Relaxed structures: F-43m BN(110) on I4/mmm XeF2(101)

7 cells of BN(110) on 4 of XeF2(101), with [1-12] along [11-1]; the film is strained by +3.3% and +0.5% in the plane and −0.2% along its normal. The learned potential PET-MAD placed the film on the substrate, for up to three pairs of terminations. DFT then relaxed up to 6 Å on each side of the interface, with the rest of the substrate held and the rest of the film rigid, and the same atoms of each slab alone.

The interface (B77F48N77Xe24), relaxed in r2SCAN+rVV10:
226
Lattice="-2.0563 4.0714 0 -12.3379 -8.1428 0 0 0 50.4" pbc="T T F"
F -10.306 -4.734 7.566
F -8.25 -0.663 7.566
F -4.138 -0.663 7.566
F -2.081 3.409 7.566
Xe -10.302 -6.458 8.623
Xe -8.246 -2.386 8.623
Xe -4.133 -2.386 8.623
Xe -2.077 1.685 8.623
F -12.353 -4.13 9.665
F -8.24 -4.13 9.665
F -6.184 -0.059 9.665
F -2.071 -0.059 9.665
F -12.344 -6.609 11.181
F -10.288 -2.538 11.181
F -6.175 -2.538 11.181
F -4.119 1.534 11.181
Xe -10.286 -4.26 12.252
Xe -8.23 -0.189 12.252
Xe -4.117 -0.189 12.252
Xe -2.061 3.882 12.252
F -10.282 -5.983 13.316
F -8.225 -1.911 13.316
F -4.113 -1.911 13.316
F -2.056 2.16 13.316
F -12.338 -4.486 14.823
F -8.225 -4.486 14.823
F -6.169 -0.414 14.823
F -2.056 -0.414 14.823
Xe -12.338 -6.232 15.844
Xe -10.282 -2.16 15.844
Xe -6.169 -2.16 15.844
Xe -4.113 1.911 15.844
F -12.338 -7.977 16.866
F -10.282 -3.906 16.866
F -6.169 -3.906 16.866
F -4.113 0.166 16.866
F -10.282 -6.48 18.372
F -8.225 -2.409 18.372
F -4.113 -2.409 18.372
F -2.056 1.663 18.372
Xe -12.338 -4.154 19.394
Xe -8.225 -4.154 19.394
Xe -6.169 -0.083 19.394
Xe -2.056 -0.083 19.394
F -12.338 -5.9 20.415
F -10.282 -1.828 20.415
F -6.169 -1.829 20.415
F -4.113 2.243 20.415
F -10.282 -4.403 21.922
F -8.225 -0.332 21.922
F -4.113 -0.332 21.922
F -2.056 3.74 21.922
Xe -10.281 -6.153 22.921
Xe -4.148 -2.076 22.923
Xe -2.13 1.99 22.91
Xe -8.273 -2.027 23.022
F -12.353 -3.841 23.896
F -2.245 0.25 23.911
F -6.214 0.282 23.949
F -8.323 -3.734 24.078
F -10.552 -2.336 25.624
F -5.253 -1.354 25.729
Xe -0.302 -0.088 26.458
Xe -10.634 -4.093 26.599
Xe -8.255 -0.152 26.897
Xe -4.181 -0.104 26.858
F -10.764 -5.868 27.529
F -3.045 1.04 28.068
F -8.909 -4.858 29.048
F -13.336 -5.369 29.096
F -7.783 -2.399 29.124
F -3.361 -1.919 29.094
B -8.196 -5.193 30.137
B -12.636 -5.731 30.194
B -7.073 -2.786 30.218
B -4.714 1.823 30.213
N -12.558 -7.253 30.384
N -11.372 -4.889 30.408
N -7.003 -4.315 30.43
N -10.201 -2.619 30.394
N -5.789 -1.978 30.399
N -4.63 0.302 30.399
N -3.457 2.674 30.411
B -11.374 -3.441 30.542
B -5.798 -0.534 30.549
B -1.39 0.058 30.52
B -11.685 -7.712 31.54
B -10.5 -5.384 31.535
B -9.311 -3.064 31.543
B -4.927 -2.47 31.539
B -3.752 -0.153 31.545
B -2.573 2.184 31.541
N -13.531 -5.227 31.601
N -9.121 -4.641 31.612
N -12.37 -2.893 31.556
N -7.958 -2.313 31.604
N -3.542 -1.739 31.601
B -8.187 -0.722 31.558
N -6.799 0.017 31.556
N -2.382 0.597 31.554
B -12.72 -5.665 32.85
N -12.499 -7.267 32.878
B -8.309 -5.085 32.855
N -11.32 -4.937 32.882
N -6.922 -4.357 32.886
B -11.536 -3.343 32.882
B -7.141 -2.753 32.855
N -10.149 -2.616 32.886
N -5.742 -2.027 32.882
B -5.958 -0.433 32.883
B -1.549 0.151 32.879
N -4.567 0.293 32.883
B -4.79 1.894 32.851
N -3.393 2.624 32.883
B -11.692 -7.697 34.139
B -10.517 -5.371 34.139
N -13.528 -5.228 34.139
N -9.121 -4.646 34.139
B -9.342 -3.045 34.139
N -12.353 -2.901 34.139
B -4.935 -2.463 34.139
N -7.947 -2.32 34.139
N -3.54 -1.738 34.139
B -8.167 -0.718 34.139
B -3.76 -0.136 34.139
N -6.771 0.007 34.139
N -2.365 0.589 34.139
B -2.585 2.19 34.139
N -12.5 -7.263 35.413
B -12.72 -5.662 35.413
B -8.314 -5.08 35.413
N -11.325 -4.937 35.413
N -6.918 -4.355 35.413
B -11.545 -3.335 35.413
B -7.138 -2.754 35.413
N -10.15 -2.61 35.413
N -5.743 -2.029 35.413
B -5.963 -0.427 35.413
B -1.557 0.155 35.413
N -4.568 0.298 35.413
B -4.788 1.899 35.413
N -3.393 2.624 35.413
B -11.692 -7.697 36.687
B -10.517 -5.371 36.687
N -13.528 -5.228 36.687
N -9.121 -4.646 36.687
B -9.342 -3.045 36.687
N -12.353 -2.901 36.687
B -4.935 -2.463 36.687
N -7.947 -2.32 36.687
N -3.54 -1.738 36.687
B -8.167 -0.718 36.687
B -3.76 -0.136 36.687
N -6.771 0.007 36.687
N -2.365 0.589 36.687
B -2.585 2.19 36.687
N -12.5 -7.263 37.961
B -12.72 -5.662 37.961
B -8.314 -5.08 37.961
N -11.325 -4.937 37.961
N -6.918 -4.355 37.961
B -11.545 -3.335 37.961
B -7.138 -2.754 37.961
N -10.15 -2.61 37.961
N -5.743 -2.029 37.961
B -5.963 -0.427 37.961
B -1.557 0.155 37.961
N -4.568 0.298 37.961
B -4.788 1.899 37.961
N -3.393 2.624 37.961
B -11.692 -7.697 39.235
B -10.517 -5.371 39.235
N -13.528 -5.228 39.235
N -9.121 -4.646 39.235
B -9.342 -3.045 39.235
N -12.353 -2.901 39.235
B -4.935 -2.463 39.235
N -7.947 -2.32 39.235
N -3.54 -1.738 39.235
B -8.167 -0.718 39.235
B -3.76 -0.136 39.235
N -6.771 0.007 39.235
N -2.365 0.589 39.235
B -2.585 2.19 39.235
N -12.498 -7.264 40.497
B -12.715 -5.664 40.483
B -8.309 -5.083 40.483
N -11.323 -4.938 40.497
N -6.917 -4.356 40.497
B -11.54 -3.338 40.483
B -7.134 -2.756 40.483
N -10.148 -2.611 40.497
N -5.742 -2.029 40.497
B -5.959 -0.43 40.483
B -1.552 0.152 40.483
N -4.567 0.297 40.497
B -4.784 1.897 40.483
N -3.392 2.624 40.497
B -11.687 -7.699 41.825
B -10.512 -5.372 41.825
N -13.549 -5.214 41.81
N -9.143 -4.632 41.81
B -9.337 -3.045 41.825
N -12.374 -2.887 41.81
B -4.93 -2.464 41.825
N -7.968 -2.306 41.81
N -3.561 -1.724 41.81
B -8.162 -0.719 41.825
B -3.755 -0.137 41.825
N -6.793 0.021 41.81
N -2.386 0.603 41.81
B -2.58 2.189 41.825
B -12.548 -5.754 42.809
B -8.142 -5.173 42.809
B -11.373 -3.428 42.809
B -6.967 -2.846 42.809
B -5.792 -0.52 42.809
B -1.385 0.062 42.809
B -4.616 1.807 42.809
N -12.557 -7.217 43.019
N -11.382 -4.891 43.019
N -6.976 -4.309 43.019
N -10.207 -2.564 43.019
N -5.801 -1.983 43.019
N -4.626 0.344 43.019
N -3.451 2.67 43.019
